Relaxed point defects in BaSrInSbO6 (F-43m)

Each is one defect in a periodic cell, named by the atoms that it adds and removes. Nearby atoms may have rearranged, and its site needn't be the most stable one. Unless it was free, the lattice is the bulk crystal's, which may come from another functional.

One interstitial Li atom (Ba6In6LiO36Sb6Sr6, charge +1), loosely relaxed in r2SCAN:
61
Lattice="8.2209 4.1104 -4.1104 4.1104 -8.2209 -4.1104 -4.1104 -4.1104 -8.2209" pbc="T T T"
O 8.114 -6.34 -14.555
O 5.885 -8.108 -14.492
Sb 6.147 -6.144 -14.388
O 2.253 -10.287 -12.389
O 6.369 -6.222 -12.415
Ba 4.16 -8.194 -12.302
Sr 4.053 -4.069 -12.276
O 5.882 -2.132 -12.262
O 1.898 -6.162 -12.223
O 9.978 -6.232 -12.239
O -1.77 -8.291 -10.458
O 4.024 -6.334 -10.372
O 8.087 -2.23 -10.434
O 1.869 -8.111 -10.286
In 6.158 -6.136 -10.254
O 2.293 -4.162 -10.31
O 5.866 -4.021 -10.343
Sb 6.119 -2.063 -10.291
In 2.038 -2.03 -10.26
In 2.038 -10.265 -10.25
Sb 2.061 -6.12 -10.234
O 0.098 -5.882 -10.002
O 8.285 -5.864 -9.999
O 4.167 -1.769 -10.018
O 2.268 -6.185 -8.269
O 6.327 -2.145 -8.301
Ba -0.026 -8.205 -8.231
Sr 4.084 -8.128 -8.192
Sr -0.013 -4.064 -8.164
Ba 4.11 -4.083 -8.198
Sr 8.171 -4.052 -8.173
Ba 12.318 -4.11 -8.223
Sr 4.044 0.044 -8.178
Ba 7.884 0.017 -8.203
O 5.947 -6.159 -8.116
O 1.81 -2.125 -8.1
O 9.976 -1.973 -8.149
O -1.872 -4.195 -6.27
O 4.011 -2.237 -6.284
O 8.095 1.877 -6.33
O 2.274 -8.293 -6.235
In 2.024 -6.174 -6.164
Sb 6.158 -6.16 -6.153
In 6.156 -2.022 -6.153
O 2.269 -0.077 -6.178
O 5.861 0.097 -6.233
O 6.367 -4.169 -6.135
O 1.755 -4.029 -6.084
Sb 2.041 -2.047 -6.132
Sb 6.125 2.078 -6.143
O 4.191 -5.898 -5.89
O 0.078 -1.793 -5.855
O 8.3 -1.737 -5.917
Li 2.124 -4.155 -4.163
O 2.318 -2.243 -4.166
O 6.362 1.98 -4.182
Sr 4.556 -4.084 -4.107
Ba 4.103 0.003 -4.082
O 4.011 1.896 -2.178
O 1.806 0.091 -2.123
In 2.042 -2.041 -2.04
